Relaxed point defects in AlSbCdTe (Pmn21)

Each is one defect in a periodic cell, named by the atoms that it adds and removes. Nearby atoms may have rearranged, and its site needn't be the most stable one. Unless it was free, the lattice is the bulk crystal's, which may come from another functional.

One Te vacancy (Al12Cd12Sb12Te11, charge +2), relaxed in r2SCAN:
47
Lattice="0 9.0106 -6.3843 0 9.0106 6.3843 13.3546 0 0" pbc="T T T"
Sb 2.226 9.946 -4.987
Sb 11.131 9.944 -4.988
Sb 6.68 10.047 -4.928
Cd 2.681 12.21 -3.539
Cd 10.681 12.204 -3.533
Al 6.677 7.957 -3.286
Al 2.288 7.935 -3.232
Al 11.067 7.934 -3.232
Cd 6.681 12.191 -3.162
Sb 0 7.98 -1.824
Sb 4.488 7.978 -1.752
Sb 8.866 7.977 -1.752
Te 4.451 3.326 -1.43
Te 8.906 3.326 -1.43
Te 0.001 3.364 -1.433
Te 4.428 12.354 -1.39
Te 8.931 12.352 -1.387
Al 4.483 1.044 -0.075
Al 8.875 1.044 -0.076
Al 0.001 1.098 -0.087
Al 4.479 10.035 -0.089
Al 8.876 10.032 -0.088
Cd 4.477 5.822 -0.015
Cd 8.878 5.821 -0.016
Cd 13.353 5.831 -0.022
Cd 4.486 14.882 -0.009
Cd 8.866 14.882 -0.008
Al 0.001 9.583 0.224
Cd 13.352 15.317 0.278
Sb 6.678 10.045 1.435
Sb 2.28 10.039 1.456
Sb 11.075 10.037 1.456
Te 2.218 5.734 1.742
Te 11.135 5.729 1.743
Te 6.677 5.657 1.762
Te 2.263 14.667 1.759
Te 6.676 14.673 1.765
Te 11.089 14.665 1.762
Al 6.678 7.957 3.08
Al 2.282 7.978 3.174
Al 11.074 7.975 3.173
Cd 2.223 12.183 3.223
Cd 6.678 12.182 3.198
Cd 11.134 12.178 3.224
Sb 4.504 7.999 4.628
Sb 8.852 7.998 4.628
Sb 0 8.063 4.578

One Te vacancy (Al12Cd12Sb12Te11, charge +1, atomic moments summing to 0.3 μB), relaxed in r2SCAN:
47
Lattice="0 9.0106 -6.3843 0 9.0106 6.3843 13.3546 0 0" pbc="T T T"
Sb 2.215 9.937 -4.972
Sb 11.141 9.937 -4.973
Sb 6.677 10.027 -4.923
Cd 10.765 12.177 -3.453
Cd 2.587 12.176 -3.448
Al 2.232 7.917 -3.216
Al 11.123 7.919 -3.215
Al 6.677 7.953 -3.249
Cd 6.676 12.186 -3.167
Sb 0 7.996 -1.751
Sb 4.463 7.993 -1.745
Sb 8.89 7.993 -1.745
Te 4.442 3.319 -1.42
Te 8.915 3.318 -1.42
Te 0.001 3.35 -1.448
Te 4.437 12.343 -1.377
Te 8.918 12.342 -1.378
Al 0.006 10.171 -0.186
Al 4.471 1.035 -0.062
Al 8.885 1.034 -0.062
Al 0.001 1.092 -0.097
Cd -0.001 5.838 -0.023
Cd 4.459 5.828 -0.013
Cd 8.892 5.828 -0.014
Al 4.446 10.033 -0.036
Al 8.915 10.033 -0.035
Cd 4.48 14.88 0.004
Cd 8.877 14.879 0.003
Cd -0.001 15.27 0.279
Sb 2.189 10.006 1.395
Sb 6.68 10.026 1.441
Sb 11.175 10.008 1.392
Te 2.21 5.696 1.762
Te 6.676 5.662 1.765
Te 11.142 5.697 1.76
Te 2.268 14.644 1.777
Te 11.087 14.646 1.78
Te 6.678 14.672 1.784
Al 2.253 7.983 3.132
Al 6.677 7.957 3.112
Al 11.102 7.985 3.13
Cd 2.234 12.104 3.19
Cd 11.124 12.104 3.188
Cd 6.679 12.154 3.217
Sb 0 8.037 4.588
Sb 4.469 7.994 4.624
Sb 8.887 7.994 4.624

One Te vacancy (Al12Cd12Sb12Te11, charge -3, atomic moments summing to 0.4 μB), relaxed in r2SCAN:
47
Lattice="0 9.0106 -6.3843 0 9.0106 6.3843 13.3546 0 0" pbc="T T T"
Sb 6.679 10.067 -4.949
Sb 2.143 10.241 -4.75
Sb 11.201 10.205 -4.76
Al 11.191 7.9 -3.371
Al 2.162 7.951 -3.333
Al 6.685 7.984 -3.25
Cd 6.722 12.232 -3.174
Cd 1.572 12.182 -2.391
Cd 11.912 11.805 -2.162
Sb 13.342 7.796 -1.754
Sb 4.416 8.006 -1.793
Sb 8.953 7.97 -1.788
Te 8.939 3.346 -1.452
Te 13.344 3.292 -1.456
Te 4.394 3.359 -1.461
Te 9.03 12.322 -1.515
Te 4.419 12.362 -1.517
Cd 0.142 14.239 -0.955
Al 13.231 10.148 -0.482
Al 4.406 10.116 -0.102
Al 8.925 10.08 -0.089
Cd 4.392 14.854 -0.065
Al 13.348 1.03 -0.001
Al 4.348 1.109 0.032
Al 9.003 1.088 0.029
Cd 4.373 5.882 0.017
Cd 8.96 14.797 -0.037
Cd 13.332 5.742 0.11
Cd 9.03 5.86 0.054
Sb 2.077 10.115 1.253
Sb 6.661 10.042 1.406
Sb 11.179 10.001 1.371
Te 11.318 14.682 1.532
Te 2.075 14.741 1.568
Te 6.666 14.722 1.71
Te 6.685 5.751 1.755
Te 11.142 5.569 1.925
Te 2.235 5.663 1.852
Al 2.139 8.062 3.02
Cd 2.173 12.27 3.05
Al 11.16 7.963 3.094
Cd 11.149 12.242 3.056
Al 6.665 8.031 3.186
Cd 6.67 12.208 3.18
Sb 0.001 8.008 4.649
Sb 4.365 8.096 4.619
Sb 8.939 8.044 4.66

One Sb vacancy (Al12Cd12Sb11Te12, charge +3), relaxed in r2SCAN:
47
Lattice="0 9.0106 -6.3843 0 9.0106 6.3843 13.3546 0 0" pbc="T T T"
Sb 6.677 9.997 -4.957
Sb 2.308 10.007 -4.949
Sb 11.042 10.006 -4.947
Cd 6.676 12.184 -3.286
Al 2.243 7.971 -3.225
Al 6.677 7.961 -3.25
Al 11.111 7.97 -3.225
Cd 2.332 12.152 -3.16
Cd 11.019 12.151 -3.159
Sb -0.001 7.989 -1.803
Sb 4.459 8.012 -1.751
Sb 8.895 8.011 -1.75
Te 13.352 3.36 -1.488
Te -0.001 12.285 -1.517
Te 4.52 12.34 -1.451
Te 8.832 12.341 -1.45
Te 4.516 3.37 -1.425
Te 8.839 3.372 -1.425
Al 4.501 1.11 -0.103
Al 8.851 1.11 -0.105
Cd -0.001 5.881 -0.053
Al 0 10.013 -0.116
Al 4.485 10.076 -0.083
Al 8.867 10.076 -0.083
Cd 4.525 14.792 -0.056
Cd 8.829 14.794 -0.057
Cd 4.482 5.855 -0.022
Cd 8.874 5.856 -0.019
Al 13.352 1.554 0.363
Cd 0 14.161 0.524
Sb 6.676 10.025 1.443
Sb 2.212 10.114 1.399
Sb 11.141 10.115 1.397
Te 2.198 5.639 1.745
Te 11.157 5.64 1.748
Te 6.676 5.692 1.758
Te 2.361 14.696 1.791
Te 6.677 14.704 1.759
Te 10.993 14.696 1.789
Al 2.763 7.947 2.74
Al 10.586 7.95 2.739
Al 6.674 7.964 3.112
Cd 6.678 12.201 3.127
Cd 2.333 12.189 3.246
Cd 11.019 12.191 3.243
Sb 4.501 7.997 4.675
Sb 8.848 7.998 4.674

One Sb vacancy (Al12Cd12Sb11Te12, charge -3), relaxed in r2SCAN:
47
Lattice="0 9.0106 -6.3843 0 9.0106 6.3843 13.3546 0 0" pbc="T T T"
Sb 2.031 9.945 -5.145
Sb 11.322 9.943 -5.144
Sb 6.677 10.07 -4.865
Cd 2.083 12.133 -3.376
Cd 11.274 12.133 -3.376
Al 2.174 7.95 -3.349
Al 11.178 7.948 -3.347
Al 6.676 7.965 -3.194
Cd 6.678 12.193 -3.044
Sb 4.386 7.963 -1.75
Sb -0.001 7.97 -1.729
Sb 8.965 7.962 -1.749
Te 4.393 3.305 -1.424
Te 8.96 3.304 -1.424
Te -0.001 3.366 -1.428
Te 0.001 12.325 -1.403
Te 4.324 12.271 -1.423
Te 9.032 12.27 -1.423
Cd 13.352 15.424 -1.177
Al 4.427 1.014 0.017
Al 8.926 1.013 0.017
Al -0.001 10.038 -0.013
Al 4.357 10.001 0.022
Al 8.997 10 0.022
Cd 4.396 14.827 0.03
Cd 8.956 14.825 0.032
Cd 0 5.835 0.098
Cd 4.337 5.804 0.059
Cd 9.011 5.802 0.06
Sb 6.677 10.01 1.442
Sb 2.156 9.923 1.619
Sb 11.198 9.919 1.62
Te 11.335 14.75 1.565
Te 2.017 14.752 1.563
Te 6.675 5.666 1.772
Te 6.675 14.677 1.786
Te 2.194 5.813 1.935
Te 11.158 5.81 1.933
Cd 2.138 12.317 3.07
Cd 11.213 12.314 3.07
Al 6.676 7.956 3.167
Cd 6.676 12.161 3.255
Al 1.869 8.115 3.79
Al 11.482 8.111 3.789
Sb 4.464 7.998 4.671
Sb 8.887 7.995 4.672
Al -0.001 9.637 5.451

One Sb vacancy (Al12Cd12Sb11Te12, charge +1), relaxed in r2SCAN:
47
Lattice="0 9.0106 -6.3843 0 9.0106 6.3843 13.3546 0 0" pbc="T T T"
Sb 6.675 9.999 -4.97
Sb 2.242 10.038 -4.881
Sb 11.112 10.04 -4.878
Al 2.259 7.911 -3.261
Al 11.093 7.91 -3.26
Al 6.675 7.949 -3.244
Cd 6.675 12.148 -3.224
Cd 2.122 12.104 -3.031
Cd 11.23 12.107 -3.031
Sb -0.001 7.943 -1.795
Sb 4.455 7.961 -1.734
Sb 8.896 7.961 -1.734
Te 4.43 3.326 -1.475
Te 8.927 3.325 -1.474
Te 0.001 3.108 -1.404
Te 4.472 12.317 -1.437
Te 8.879 12.316 -1.438
Te -0.001 12.462 -1.244
Al 13.353 10.041 -0.166
Cd 0 5.753 -0.097
Al 4.469 10.045 -0.068
Al 8.884 10.044 -0.068
Cd 13.35 16.127 -0.076
Al -0.001 0.803 0.046
Al 4.424 1.084 -0.049
Al 8.929 1.084 -0.046
Cd 4.469 5.784 -0.011
Cd 8.883 5.784 -0.012
Cd 8.955 14.749 0.061
Cd 4.393 14.752 0.062
Sb 2.191 10.076 1.408
Sb 11.163 10.076 1.41
Sb 6.677 10.001 1.464
Te 2.055 14.73 1.64
Te 11.294 14.729 1.639
Te 2.181 5.598 1.776
Te 11.17 5.598 1.774
Te 6.677 5.663 1.786
Te 6.675 14.685 1.751
Al 2.731 7.917 2.776
Al 10.624 7.916 2.778
Al 6.678 7.944 3.159
Cd 6.679 12.19 3.171
Cd 2.173 12.258 3.162
Cd 11.183 12.259 3.163
Sb 8.865 7.95 4.719
Sb 4.49 7.95 4.718

One Sb vacancy (Al12Cd12Sb11Te12, charge -1), relaxed in r2SCAN:
47
Lattice="0 9.0106 -6.3843 0 9.0106 6.3843 13.3546 0 0" pbc="T T T"
Sb 1.903 9.806 -5.226
Sb 6.549 10.049 -4.898
Sb 11.045 10.104 -4.913
Al 2.14 7.877 -3.351
Cd 2.003 11.938 -3.362
Al 11.118 7.964 -3.299
Al 6.662 7.952 -3.216
Cd 11.224 12.312 -3.174
Cd 6.61 12.15 -3.065
Sb 4.374 7.952 -1.785
Sb 8.928 7.963 -1.72
Sb 13.322 7.97 -1.739
Te 4.407 3.232 -1.479
Te 13.252 3.285 -1.431
Te 8.971 3.42 -1.404
Te 4.264 12.196 -1.436
Te 8.926 12.336 -1.406
Te 0.055 12.4 -1.35
Cd 0.799 15.66 -1.004
Al 4.325 0.943 -0.061
Cd 4.528 5.749 -0.078
Al 8.794 1.135 0.008
Al 4.362 9.948 0.025
Al 8.939 10.042 -0.017
Al 13.353 10.054 -0.036
Cd 4.45 14.706 0.045
Cd 8.985 14.885 0.043
Cd 13.311 5.836 0.084
Cd 9.07 5.893 0.18
Sb 6.669 10.01 1.444
Sb 11.16 10.106 1.536
Te 11.41 14.889 1.487
Sb 2.132 9.811 1.62
Te 2.068 14.642 1.611
Te 2.306 5.503 1.69
Te 6.718 5.636 1.79
Te 6.717 14.667 1.778
Te 11.287 6.004 2.113
Cd 11.163 12.481 3.005
Al 6.747 7.946 3.132
Cd 2.116 12.151 3.155
Cd 6.724 12.167 3.236
Al 2.27 7.631 3.3
Al 11.361 8.43 3.677
Sb 4.567 7.868 4.662
Sb 8.893 8.084 4.714
Al 12.845 9.741 5.856

One Sb vacancy (Al12Cd12Sb11Te12, charge +2, atomic moments summing to 0.4 μB), loosely relaxed in r2SCAN:
47
Lattice="0 9.0106 -6.3843 0 9.0106 6.3843 13.3546 0 0" pbc="T T T"
Sb 6.677 9.997 -4.986
Sb 2.32 10.008 -4.869
Sb 11.035 10.007 -4.868
Al 6.676 7.938 -3.276
Al 2.296 7.886 -3.221
Al 11.056 7.885 -3.221
Cd 6.677 12.144 -3.246
Cd 2.124 12.118 -3.023
Cd 11.229 12.119 -3.022
Sb -0.001 7.934 -1.822
Sb 4.49 7.961 -1.724
Sb 8.861 7.961 -1.724
Te 4.431 3.334 -1.492
Te 8.924 3.334 -1.492
Te 4.482 12.304 -1.461
Te 8.871 12.304 -1.46
Te 0.001 3.161 -1.417
Te 0 12.448 -1.249
Al -0.001 10.03 -0.201
Al 4.461 1.084 -0.107
Al 8.893 1.084 -0.107
Cd -0.001 5.783 -0.087
Al 4.483 10.05 -0.073
Al 8.869 10.05 -0.072
Cd 4.478 5.78 -0.014
Cd 8.875 5.78 -0.013
Cd 4.444 14.749 -0.003
Cd 8.907 14.75 -0.004
Al 0 1.076 0.228
Cd 13.351 16.224 0.442
Sb 2.189 10.054 1.372
Sb 11.165 10.054 1.373
Sb 6.676 10.007 1.46
Te 2.142 14.715 1.657
Te 6.676 14.672 1.735
Te 11.208 14.714 1.656
Te 2.189 5.575 1.751
Te 11.164 5.575 1.752
Te 6.677 5.653 1.775
Al 2.751 7.898 2.73
Al 10.601 7.899 2.73
Al 6.675 7.937 3.126
Cd 2.194 12.197 3.15
Cd 6.678 12.186 3.162
Cd 11.161 12.197 3.151
Sb 4.487 7.949 4.682
Sb 8.864 7.949 4.681

One Sb vacancy (Al12Cd12Sb11Te12, charge -2, atomic moments summing to 0.4 μB), relaxed in r2SCAN:
47
Lattice="0 9.0106 -6.3843 0 9.0106 6.3843 13.3546 0 0" pbc="T T T"
Sb 2.205 9.957 -4.894
Sb 6.658 9.994 -4.909
Sb 11.094 10.005 -4.85
Al 2.197 7.817 -3.267
Al 11.143 7.842 -3.255
Al 6.675 7.915 -3.209
Cd 6.671 12.154 -3.155
Cd 2.123 12.096 -3.098
Cd 11.237 12.15 -3.065
Sb 4.425 7.929 -1.741
Sb 8.92 7.934 -1.728
Sb 13.351 7.938 -1.712
Te 4.421 3.24 -1.45
Te 8.936 3.266 -1.444
Te 13.346 3.285 -1.417
Te 4.442 12.291 -1.393
Te 8.899 12.311 -1.39
Te 0.02 12.407 -1.255
Al 0.009 10.045 -0.063
Al 4.422 0.971 -0.038
Al 8.898 1.002 -0.023
Al 13.3 1.023 0.012
Cd 4.451 5.743 -0.015
Cd 8.944 5.758 0.018
Al 4.423 10 -0.033
Al 8.928 10.015 -0.034
Cd 0.002 5.79 0.069
Cd 4.357 14.785 0.118
Cd 8.998 14.803 0.121
Sb 2.226 9.921 1.491
Sb 6.679 9.948 1.45
Sb 11.134 9.967 1.484
Te 1.99 14.677 1.622
Te 11.372 14.718 1.615
Te 2.275 5.588 1.789
Te 6.686 5.637 1.77
Te 11.116 5.652 1.839
Te 6.678 14.641 1.796
Cd 2.197 12.232 3.079
Cd 11.156 12.276 3.074
Al 6.683 7.91 3.184
Cd 6.679 12.114 3.201
Al 2.269 7.85 3.267
Al 11.091 7.952 3.296
Cd 0.027 8.128 4.497
Sb 4.512 7.898 4.686
Sb 8.846 7.929 4.701

One Sb vacancy (Al12Cd12Sb11Te12, charge -4, atomic moments summing to 0.4 μB), relaxed in r2SCAN:
47
Lattice="0 9.0106 -6.3843 0 9.0106 6.3843 13.3546 0 0" pbc="T T T"
Sb 2.054 9.957 -5.083
Sb 11.299 9.958 -5.082
Sb 6.677 10.037 -4.917
Al 2.19 7.955 -3.313
Al 11.163 7.956 -3.312
Cd 2.111 12.152 -3.339
Cd 11.247 12.153 -3.338
Al 6.676 7.966 -3.207
Cd 6.678 12.199 -3.135
Sb -0.001 7.976 -1.719
Sb 4.41 7.971 -1.733
Sb 8.943 7.971 -1.733
Te 4.403 3.299 -1.421
Te 8.949 3.298 -1.42
Te 13.353 3.272 -1.414
Te 4.372 12.303 -1.436
Te 8.984 12.302 -1.435
Te 0.003 12.384 -1.41
Cd 13.35 15.496 -0.886
Al -0.001 10.09 -0.053
Al 4.399 0.975 -0.013
Al 8.954 0.975 -0.013
Cd -0.001 5.761 0.022
Al 4.371 10.033 0.012
Al 8.983 10.032 0.012
Cd 4.373 14.894 -0.005
Cd 8.979 14.894 -0.005
Cd 4.337 5.802 0.066
Cd 9.014 5.802 0.066
Sb 6.677 9.998 1.457
Sb 2.158 9.927 1.558
Sb 11.195 9.927 1.558
Te 2.063 14.73 1.641
Te 11.288 14.731 1.642
Te 6.676 5.703 1.776
Te 6.676 14.696 1.752
Te 2.165 5.785 1.886
Te 11.186 5.785 1.886
Cd 2.139 12.26 3.096
Cd 11.211 12.26 3.096
Cd 6.675 12.172 3.228
Al 6.676 7.975 3.263
Al 1.574 8.1 3.697
Al 11.777 8.1 3.697
Sb 4.314 8.012 4.58
Sb 9.039 8.012 4.58
Al -0.001 9.487 5.596

One Al vacancy (Al11Cd12Sb12Te12, charge -3), loosely relaxed in r2SCAN:
47
Lattice="0 9.0106 -6.3843 0 9.0106 6.3843 13.3546 0 0" pbc="T T T"
Sb 1.971 9.994 -5.093
Sb 11.386 9.994 -5.095
Sb 6.678 10.016 -4.967
Al 2.224 8.077 -3.299
Al 11.134 8.076 -3.303
Cd 2.223 12.041 -3.272
Cd 11.135 12.045 -3.278
Al 6.678 7.991 -3.229
Cd 6.68 12.164 -3.2
Sb 0 8.021 -1.749
Sb 4.438 7.991 -1.74
Sb 8.92 7.992 -1.743
Te 0.003 3.22 -1.361
Te 4.42 3.295 -1.436
Te 8.933 3.295 -1.432
Te 4.439 12.337 -1.431
Te 8.921 12.337 -1.433
Te 0.001 12.363 -1.435
Cd 0.003 5.736 -0.174
Al 0 10.082 -0.064
Cd 0 14.969 -0.143
Cd 4.41 5.799 -0.01
Cd 8.944 5.803 -0.011
Al 4.438 10.055 -0.04
Al 8.922 10.056 -0.043
Cd 4.416 14.875 -0.01
Cd 8.944 14.873 -0.007
Al 4.334 1.031 0.058
Al 9.022 1.027 0.059
Sb 2.221 10.033 1.464
Sb 6.681 10.028 1.457
Sb 11.135 10.034 1.466
Te 2.19 5.648 1.742
Te 11.165 5.649 1.74
Te 6.677 5.696 1.763
Te 2.198 14.732 1.754
Te 6.679 14.702 1.764
Te 11.16 14.728 1.758
Al 2.108 7.922 3.146
Al 11.247 7.922 3.147
Al 6.677 7.974 3.188
Cd 2.092 12.238 3.203
Cd 6.678 12.185 3.231
Cd 11.259 12.233 3.214
Sb 4.406 8.029 4.627
Sb 8.948 8.026 4.627
Sb 0.001 8.251 4.72

One Al vacancy (Al11Cd12Sb12Te12, charge -2, atomic moments summing to 0.5 μB), relaxed in r2SCAN:
47
Lattice="0 9.0106 -6.3843 0 9.0106 6.3843 13.3546 0 0" pbc="T T T"
Sb 2.021 9.944 -5.156
Sb 11.339 9.942 -5.156
Sb 6.678 10.024 -4.933
Cd 2.182 12.064 -3.358
Cd 11.174 12.062 -3.36
Al 2.225 8.046 -3.322
Al 11.129 8.047 -3.321
Al 6.677 7.977 -3.221
Cd 6.681 12.179 -3.183
Sb 0 8.029 -1.782
Sb 4.424 7.992 -1.744
Sb 8.93 7.991 -1.744
Te 0.001 12.338 -1.474
Te 4.394 12.321 -1.48
Te 8.966 12.322 -1.478
Te 4.433 3.311 -1.42
Te 8.926 3.311 -1.416
Te 0.002 3.237 -1.307
Cd 0 5.777 -0.167
Al 0.001 10.069 -0.069
Al 4.43 10.062 -0.052
Al 8.927 10.062 -0.052
Al 4.393 1.04 0.038
Al 8.965 1.039 0.041
Cd 4.394 5.815 0.012
Cd 8.958 5.817 0.013
Cd 0 14.847 -0.038
Cd 4.428 14.834 -0.027
Cd 8.93 14.836 -0.026
Sb 6.679 10.051 1.438
Sb 2.214 10.074 1.469
Sb 11.144 10.075 1.47
Te 2.158 5.721 1.788
Te 6.677 5.69 1.754
Te 11.196 5.721 1.788
Te 2.227 14.698 1.765
Te 6.678 14.697 1.755
Te 11.129 14.698 1.767
Al 6.679 7.977 3.138
Al 2.197 8.012 3.184
Al 11.159 8.012 3.184
Cd 6.681 12.196 3.23
Cd 2.092 12.238 3.259
Cd 11.264 12.236 3.261
Sb 4.462 8.024 4.649
Sb 8.895 8.024 4.649
Sb 0.001 8.107 4.764

One interstitial Te atom (Al12Cd12Sb12Te13, charge -2), relaxed in r2SCAN:
49
Lattice="0 9.0106 -6.3843 0 9.0106 6.3843 13.3546 0 0" pbc="T T T"
Sb 6.563 10.181 -5.025
Sb 2.274 10.134 -4.903
Sb 11.13 10.153 -4.924
Al 6.538 8.06 -3.49
Al 2.133 8.032 -3.254
Al 11.049 8.042 -3.318
Cd 2.221 12.353 -3.214
Cd 10.989 12.205 -3.073
Cd 6.638 12.121 -3.041
Sb 8.709 8.067 -2.033
Sb 13.248 8.047 -1.751
Sb 4.41 8.073 -1.849
Te 8.926 3.195 -1.603
Te 4.387 3.341 -1.541
Te 0.074 3.459 -1.366
Te 4.382 12.378 -1.351
Te 8.85 12.201 -1.302
Te 0.055 12.262 -1.343
Cd 8.238 5.665 -0.588
Al 4.406 1.043 -0.187
Cd 4.364 5.876 -0.19
Al 4.435 10.064 -0.064
Cd 8.856 14.771 -0.073
Cd 0.03 14.882 -0.107
Al 8.869 1.067 0.024
Al 0.051 1.189 0.027
Cd 13.234 5.944 0.045
Al 0.042 10.046 0.036
Cd 4.416 14.962 -0.035
Al 9.013 9.675 0.128
Te 9.437 7.251 1.324
Sb 6.657 9.988 1.391
Sb 2.267 9.955 1.479
Sb 11.266 10.2 1.586
Te 6.372 5.43 1.712
Te 2.317 5.795 1.687
Te 6.634 14.684 1.726
Te 11.137 14.807 1.674
Te 2.2 14.759 1.752
Te 12.211 5.56 2.586
Al 7.088 7.777 2.836
Cd 6.613 12.131 3.107
Cd 2.167 12.208 3.08
Al 2.35 7.961 3.244
Al 11.218 7.977 3.185
Cd 11.309 12.419 3.165
Sb 4.695 7.997 4.519
Sb 0.109 8.175 4.735
Sb 8.977 8.035 4.757

One interstitial Te atom (Al12Cd12Sb12Te13, charge -1, atomic moments summing to 0.5 μB), loosely relaxed in r2SCAN:
49
Lattice="0 9.0106 -6.3843 0 9.0106 6.3843 13.3546 0 0" pbc="T T T"
Sb 6.607 10.145 -5.05
Sb 11.116 10.077 -4.978
Sb 2.241 10.142 -4.891
Al 6.482 8.037 -3.479
Al 11.057 8.024 -3.3
Al 2.14 8.043 -3.244
Cd 2.217 12.342 -3.185
Cd 6.733 12.15 -3.123
Cd 10.956 11.968 -2.979
Sb 8.679 8.146 -2.069
Sb 4.4 8.013 -1.807
Sb 13.273 8.051 -1.737
Te 8.894 3.242 -1.573
Te 4.456 3.37 -1.527
Te 4.451 12.342 -1.407
Te 0.102 3.471 -1.345
Te 0.039 12.287 -1.35
Te 8.822 12.179 -1.231
Cd 8.181 5.741 -0.576
Al 8.883 1.024 -0.085
Al 4.392 1.127 -0.114
Al 4.479 10.042 -0.078
Cd 8.853 14.791 -0.087
Cd 13.323 14.895 -0.12
Al 0.04 1.176 -0.006
Cd 4.48 5.851 -0.048
Al 0.036 10.065 0.037
Cd 4.378 14.84 0.013
Cd 13.233 5.945 0.088
Al 9.061 9.696 0.129
Te 10.251 7.145 0.657
Sb 6.693 9.901 1.407
Sb 2.29 10.02 1.46
Sb 11.271 10.307 1.617
Te 2.306 5.795 1.73
Te 6.632 14.672 1.705
Te 11.109 14.804 1.683
Te 6.601 5.614 1.827
Te 2.136 14.771 1.751
Te 11.977 5.418 2.612
Al 11.162 8.041 3.105
Cd 6.654 12.105 3.059
Cd 2.204 12.241 3.11
Al 6.681 7.918 3.154
Al 2.255 8.009 3.189
Cd 11.293 12.478 3.256
Sb 8.919 7.978 4.614
Sb 4.451 8.005 4.683
Sb 0.022 8.163 4.68

One interstitial Sb atom (Al12Cd12Sb13Te12, charge +1), loosely relaxed in r2SCAN:
49
Lattice="0 9.0106 -6.3843 0 9.0106 6.3843 13.3546 0 0" pbc="T T T"
Sb 11.079 9.902 -5.283
Sb 2.187 10.013 -5.085
Sb 6.634 10.043 -5.057
Al 2.263 8.03 -3.328
Al 6.612 8.019 -3.337
Al 11.092 8.073 -3.286
Cd 2.103 12.15 -3.298
Cd 6.656 12.167 -3.297
Sb 8.835 8.107 -1.855
Sb 0.016 8.158 -1.894
Cd 11.179 12.307 -1.9
Sb 4.439 8.035 -1.8
Te 0.012 3.328 -1.595
Te 8.874 3.339 -1.59
Te 4.426 3.323 -1.528
Te 4.42 12.315 -1.531
Te 8.585 12.382 -1.182
Te 0.459 12.39 -0.932
Al 0.018 0.985 -0.304
Al 8.779 1.068 -0.257
Cd 0.103 5.927 -0.285
Cd 8.667 5.852 -0.268
Al 4.417 1.055 -0.172
Cd 4.437 5.821 -0.129
Al 4.431 10.069 -0.116
Al 0.062 9.972 0.039
Al 8.809 10.008 0
Cd 4.411 14.758 -0.027
Cd 8.813 14.989 0.079
Cd 0.013 15.052 0.121
Te 11.047 5.849 1.319
Sb 6.594 9.959 1.445
Sb 11.104 9.974 1.397
Sb 2.291 9.905 1.467
Te 2.208 5.623 1.615
Te 6.635 5.64 1.67
Te 2.245 14.727 1.798
Te 6.602 14.712 1.774
Te 11.089 14.775 1.755
Sb 12.208 3.322 2.003
Al 2.312 7.824 3.072
Al 6.61 7.885 3.084
Al 11.115 7.907 3.083
Cd 2.23 12.145 3.069
Cd 6.623 12.165 3.095
Cd 11.133 12.192 3.073
Sb 0.042 7.894 4.471
Sb 8.862 7.951 4.532
Sb 4.453 7.907 4.643

One interstitial Sb atom (Al12Cd12Sb13Te12, charge -1), loosely relaxed in r2SCAN:
49
Lattice="0 9.0106 -6.3843 0 9.0106 6.3843 13.3546 0 0" pbc="T T T"
Sb 11.131 8.674 -5.465
Sb 2.19 10.075 -4.977
Sb 6.713 10.078 -4.979
Al 2.218 8.022 -3.275
Al 6.687 8.026 -3.276
Cd 2.203 12.219 -3.236
Cd 6.702 12.221 -3.237
Al 11.135 7.731 -3.073
Cd 11.122 12.213 -2.672
Sb 4.452 8.039 -1.801
Sb 0.041 8.009 -1.7
Sb 8.868 8.018 -1.708
Te 0.147 3.4 -1.579
Te 8.75 3.407 -1.586
Te 4.451 3.355 -1.504
Te 4.452 12.401 -1.488
Te 0.148 12.452 -1.28
Te 8.749 12.458 -1.271
Al 4.452 10.114 -0.151
Al 4.45 1.094 -0.094
Cd 4.456 5.849 -0.095
Cd 4.451 14.93 -0.1
Al 8.981 1.18 -0.045
Al 13.275 1.171 -0.042
Cd 8.95 5.824 0.014
Cd 13.307 5.814 0.025
Al 0.027 10.102 -0.049
Al 8.877 10.103 -0.048
Cd 8.999 15.094 0.048
Cd 13.264 15.086 0.04
Sb 11.124 2.493 1.114
Sb 2.281 10.058 1.373
Sb 6.624 10.058 1.372
Sb 11.13 10.055 1.382
Te 2.258 5.688 1.7
Te 6.653 5.692 1.702
Te 2.241 14.803 1.679
Te 6.661 14.807 1.677
Te 11.124 5.781 1.859
Te 11.134 14.439 1.879
Al 2.255 7.988 3.026
Al 6.653 7.992 3.029
Cd 2.285 12.278 3.015
Cd 6.611 12.281 3.009
Al 11.131 8.068 3.12
Cd 11.127 12.023 3.315
Sb 0.072 8.132 4.533
Sb 8.836 8.135 4.537
Sb 4.453 8.067 4.555

One interstitial Sb atom (Al12Cd12Sb13Te12, charge -3), relaxed in r2SCAN:
49
Lattice="0 9.0106 -6.3843 0 9.0106 6.3843 13.3546 0 0" pbc="T T T"
Sb 11.468 8.675 -5.744
Sb 6.488 9.809 -5.117
Sb 2.171 10.081 -4.951
Sb 9.713 10.821 -3.942
Cd 7.171 11.983 -3.35
Al 2.137 8.041 -3.235
Al 6.545 7.983 -3.224
Al 10.876 8.386 -3.195
Cd 2.253 12.244 -3.165
Cd 11.235 12.659 -2.703
Sb 13.214 8.184 -1.793
Sb 4.351 8.038 -1.712
Sb 8.739 7.999 -1.629
Te 4.665 12.343 -1.618
Te 4.396 3.247 -1.494
Te 13.305 3.323 -1.465
Te 8.804 3.222 -1.319
Te 0.193 12.599 -1.195
Te 8.855 12.661 -0.934
Al 0.147 0.957 -0.299
Al 4.307 0.919 -0.157
Cd 13.239 5.935 -0.152
Cd 4.468 5.77 -0.12
Al 0.008 10.193 -0.059
Al 4.486 10.175 -0.125
Cd 4.437 14.795 -0.092
Al 8.953 0.916 0.049
Cd 8.799 5.779 0.03
Al 8.86 10.174 -0.035
Cd 13.051 15.3 0.328
Cd 9.049 15.165 0.399
Sb 2.282 10.149 1.344
Sb 11.113 10.003 1.409
Te 2.184 5.606 1.53
Sb 6.643 10.019 1.454
Te 11.12 5.742 1.715
Te 2.188 14.795 1.741
Te 6.567 5.57 1.763
Te 6.562 14.703 1.834
Te 11.024 14.581 2.327
Al 2.32 7.931 2.785
Al 6.661 7.889 3.057
Al 11.181 7.979 3.121
Cd 2.155 12.273 3.136
Cd 6.692 12.175 3.187
Cd 10.965 11.995 3.283
Sb 0.239 7.907 4.339
Sb 4.379 7.919 4.485
Sb 8.857 7.958 4.569
